Relaxed surfaces of ZrNbFe4 (F-43m)

Miller indices refer to the conventional cell with roughly a = 7.0 Å. A slab's termination, or an adsorbate's site, needn't be the most stable one. Unless it was free, the lattice is the bulk crystal's, which may come from another functional.

A (111) slab (12 Fe, 3 Nb and 3 Zr atoms, net moment 24.2 μB), relaxed in r2SCAN+rVV10 with the first 6 atoms held:
18
Lattice="4.9314 0 0 -2.4657 4.2707 0 0 0 25.5687" pbc="T T F"
Fe 2.466 0.002 11.526
Fe 1.235 2.134 11.526
Fe 3.697 2.134 11.526
Nb 0 0 13.036
Fe 2.466 1.424 13.537
Zr 0 2.847 14.042
Fe 0 1.413 7.571
Fe -1.242 3.564 7.571
Fe 1.242 3.564 7.571
Nb 2.466 1.424 8.85
Fe 0 2.847 9.52
Zr 0 0 10.026
Fe 1.236 0.714 15.563
Fe 3.695 0.714 15.563
Fe 2.466 2.844 15.563
Nb 0 2.847 16.992
Fe 0 0 17.594
Zr 2.466 1.424 17.998

A (110) slab (20 Fe, 5 Nb and 5 Zr atoms, net moment 38.6 μB), relaxed in r2SCAN+rVV10 with the first 12 atoms held:
30
Lattice="4.9314 0 0 0 6.974 0 0 0 26.0973" pbc="T T F"
Zr 0 0 11.2
Nb 2.466 1.743 11.2
Fe 1.231 4.358 11.2
Fe 3.7 4.358 11.2
Fe 0 2.616 12.431
Fe 2.466 6.103 12.435
Fe 1.235 0.871 13.666
Fe 3.697 0.871 13.666
Zr 2.466 3.487 13.666
Nb 0 5.23 13.666
Fe 0 2.616 14.9
Fe 2.466 6.103 14.897
Fe 0 2.779 7.593
Fe 2.466 6.047 7.605
Fe 1.218 0.857 8.717
Fe 3.713 0.857 8.717
Zr 2.466 3.417 8.693
Nb 0 5.249 8.799
Fe 0 2.61 9.966
Fe 2.466 6.101 9.958
Zr 0 0.036 16.086
Fe 1.241 4.339 16.127
Fe 3.691 4.339 16.127
Nb 2.466 1.786 16.164
Fe 0 2.666 17.44
Fe 2.466 6.045 17.414
Nb 0 5.219 18.408
Fe 1.248 0.849 18.466
Fe 3.684 0.849 18.466
Zr 2.466 3.483 18.666

A (100) slab (12 Fe, 3 Nb and 3 Zr atoms, net moment 23.6 μB), relaxed in r2SCAN+rVV10 with the first 6 atoms held:
18
Lattice="4.9314 0 0 0 4.9314 0 0 0 24.5905" pbc="T T F"
Zr 2.466 2.466 10.987
Fe 0 1.231 11.858
Fe 0 3.7 11.858
Nb 2.466 0 12.73
Fe 1.235 2.466 13.603
Fe 3.697 2.466 13.603
Zr 0 0 7.623
Fe 2.466 1.24 8.418
Fe 2.466 3.692 8.418
Nb 0 2.466 9.267
Fe 1.232 0 10.134
Fe 3.699 0 10.134
Zr 0 0 14.451
Fe 2.466 1.249 15.389
Fe 2.466 3.682 15.389
Nb 0 2.466 16.179
Fe 1.198 0 17.027
Fe 3.733 0 17.027

A (311) slab (20 Fe, 5 Nb and 5 Zr atoms, net moment 38.9 μB), relaxed in r2SCAN+rVV10 with the first 11 atoms held:
30
Lattice="4.9314 0 0 -2.4657 8.1777 0 0 0 24.7248" pbc="T T F"
Fe 2.466 5.206 10.917
Zr 2.466 0.743 11.705
Fe 1.231 3.345 11.969
Fe 3.7 3.345 11.969
Fe 2.466 7.433 11.966
Nb 0 5.947 12.231
Fe 0 1.489 13.019
Zr 2.466 5.204 13.808
Fe 0 3.716 14.069
Fe -1.231 7.805 14.072
Fe 1.231 7.805 14.072
Zr 2.466 8.171 7.475
Fe 0 6.562 7.778
Fe 1.208 2.607 7.85
Fe 3.724 2.607 7.85
Nb 2.466 5.237 8.176
Fe 2.466 0.709 8.767
Zr 0 4.445 9.631
Fe 2.466 2.935 9.879
Fe -1.234 7.06 9.859
Fe 1.234 7.06 9.859
Nb 0 1.449 10.122
Nb 2.466 2.226 14.328
Fe 0 5.956 15.177
Zr 0 1.519 15.971
Fe 1.259 4.091 16.141
Fe 3.672 4.091 16.141
Fe 2.466 0.004 16.184
Nb 2.466 6.657 16.302
Fe 2.466 2.241 17.1

A (331) slab (28 Fe, 7 Nb and 7 Zr atoms, net moment 53.8 μB), relaxed in r2SCAN+rVV10 with the first 16 atoms held:
42
Lattice="4.9314 0 0 2.4657 10.7476 0 0 0 25.9982" pbc="T T F"
Zr 2.466 3.96 10.898
Fe 1.235 1.413 11.499
Fe 3.697 1.413 11.499
Fe 2.466 6.789 11.496
Nb 2.466 9.616 12.098
Fe 4.931 3.396 12.3
Zr 4.931 7.919 12.498
Fe 2.466 0.001 13.096
Fe 3.7 5.373 13.099
Fe 6.162 5.373 13.099
Nb 2.466 2.828 13.698
Fe 2.466 7.355 13.9
Zr 4.931 1.131 14.098
Fe 4.931 3.96 14.696
Fe 3.697 9.332 14.699
Fe 6.166 9.332 14.699
Fe 4.931 2.257 7.625
Zr 4.931 6.852 7.825
Fe 1.224 4.285 8.343
Fe 3.707 4.285 8.343
Fe 4.931 9.798 8.362
Nb 2.466 1.751 8.955
Fe 2.466 6.229 9.094
Zr 2.466 10.656 9.225
Fe 4.931 2.825 9.906
Fe 3.699 8.204 9.894
Fe 6.164 8.204 9.894
Nb 4.931 5.668 10.522
Fe 4.931 10.186 10.704
Nb 4.931 6.839 15.313
Fe 2.466 0.564 15.495
Zr 2.466 5.111 15.662
Fe 1.215 2.51 16.28
Fe 3.716 2.51 16.28
Fe 2.466 7.997 16.363
Nb 4.931 0.137 16.881
Fe 4.931 4.46 17.097
Zr 4.931 9.044 17.367
Fe 3.722 6.421 17.771
Fe 6.14 6.421 17.771
Fe 2.466 0.966 17.859
Nb 2.466 3.649 18.167

A (211) slab (32 Fe, 8 Nb and 8 Zr atoms, net moment 62.6 μB), relaxed in r2SCAN+rVV10 with the first 18 atoms held:
48
Lattice="4.9314 0 0 0 12.0793 0 0 0 25.6757" pbc="T T F"
Zr 0 0 11.058
Fe 0 4.532 11.058
Nb 0 9.059 11.058
Fe 2.466 10.569 11.056
Fe 1.235 2.516 11.771
Fe 3.697 2.516 11.771
Fe 2.466 0.505 12.481
Nb 2.466 5.033 12.481
Fe 0 6.542 12.479
Zr 2.466 8.053 12.481
Fe 1.231 10.569 13.194
Fe 3.7 10.569 13.194
Nb 0 1.007 13.905
Fe 2.466 2.516 13.903
Zr 0 4.026 13.905
Fe 0 8.558 13.905
Fe 1.235 6.542 14.618
Fe 3.697 6.542 14.618
Fe 1.245 2.614 7.627
Fe 3.687 2.614 7.627
Fe 0 0.477 8.218
Fe 2.466 6.445 8.22
Zr 0 8.112 8.167
Nb 0 5.058 8.405
Fe 1.202 10.555 8.964
Fe 3.73 10.555 8.964
Nb 2.466 0.912 9.416
Fe 0 2.471 9.635
Fe 2.466 8.564 9.596
Zr 2.466 3.996 9.674
Fe 1.231 6.56 10.346
Fe 3.7 6.56 10.346
Nb 2.466 9.044 15.338
Fe 0 10.564 15.324
Zr 2.466 12.064 15.274
Fe 2.466 4.533 15.353
Fe 1.235 2.52 16.038
Fe 3.696 2.52 16.038
Nb 0 4.964 16.662
Fe 0 0.504 16.798
Fe 2.466 6.536 16.774
Zr 0 8.039 16.846
Fe 1.263 10.579 17.423
Fe 3.668 10.579 17.423
Nb 2.466 1.064 17.975
Zr 2.466 4.114 18.125
Fe 2.466 8.57 18.066
Fe 0 2.554 18.171

A (210) slab (56 Fe, 14 Nb and 14 Zr atoms, net moment 109.8 μB), relaxed in r2SCAN+rVV10 with the first 34 atoms held:
84
Lattice="8.5414 0 0 -2.8471 12.7327 0 0 0 25.916" pbc="T T F"
Fe -0.002 0.955 11.009
Fe 5.694 4.139 11.007
Fe 2.845 7.321 11.009
Fe 0 10.506 11.007
Zr 0 3.82 11.399
Zr 2.847 10.186 11.399
Fe 2.136 1.911 11.79
Fe 6.407 1.908 11.788
Fe 0.713 8.274 11.788
Fe 4.983 8.277 11.79
Nb 4.271 0 12.178
Nb -1.424 6.366 12.178
Fe 4.269 2.864 12.569
Fe 1.424 6.049 12.567
Fe -1.426 9.231 12.569
Fe 4.271 12.416 12.567
Zr 4.271 5.73 12.958
Zr -1.424 12.096 12.958
Fe 2.136 3.818 13.347
Fe 6.407 3.821 13.35
Fe 0.713 10.187 13.35
Fe 4.983 10.184 13.347
Nb 0 1.91 13.738
Nb 2.847 8.276 13.738
Fe 2.847 1.593 14.126
Fe -0.002 4.774 14.128
Fe 5.694 7.959 14.126
Fe 2.845 11.141 14.128
Zr 5.694 1.273 14.517
Zr 0 7.64 14.517
Fe 2.136 5.731 14.909
Fe 6.407 5.728 14.907
Fe 0.713 12.094 14.907
Fe 4.983 12.097 14.909
Nb 2.944 0.19 7.78
Fe 5.717 0.524 8.013
Fe 2.869 3.493 8.04
Fe 0.243 6.834 7.968
Fe 5.644 9.926 7.997
Zr 2.959 6.404 8.271
Zr 5.652 12.731 8.274
Fe 4.994 4.402 8.708
Fe 0.765 4.457 8.709
Fe -0.753 10.739 8.72
Fe 3.526 10.837 8.683
Nb 7.136 2.574 9.164
Nb 1.403 8.943 9.154
Fe 1.413 2.185 9.375
Fe 7.15 5.402 9.434
Fe 4.215 8.641 9.45
Fe 1.418 11.771 9.453
Zr -1.514 8.216 9.731
Zr 4.234 1.921 9.862
Fe 0.728 6.359 10.228
Fe 4.967 6.357 10.213
Fe 3.565 12.731 10.235
Fe -0.745 12.707 10.273
Nb 2.833 4.501 10.622
Nb 5.689 10.821 10.622
Nb 4.282 3.82 15.284
Nb -1.398 10.195 15.303
Fe 4.266 6.651 15.646
Fe 1.435 0.287 15.702
Fe 7.121 3.502 15.685
Fe 1.392 9.881 15.684
Zr 4.273 9.537 16.071
Zr 1.463 3.075 16.162
Fe 3.631 1.251 16.472
Fe 7.829 1.277 16.467
Fe 2.098 7.647 16.467
Fe 6.377 7.618 16.528
Nb 0.041 5.728 16.745
Nb 2.838 12.126 16.774
Fe 5.715 2.236 17.222
Fe 2.811 5.345 17.197
Fe -0.027 8.613 17.223
Fe 5.649 11.749 17.207
Zr 5.686 5.109 17.639
Zr -0.028 11.525 17.652
Fe 3.641 3.205 17.919
Fe -0.668 3.423 17.934
Fe 6.39 9.557 17.871
Fe 2.127 9.755 17.939
Nb 3.775 7.48 18.143
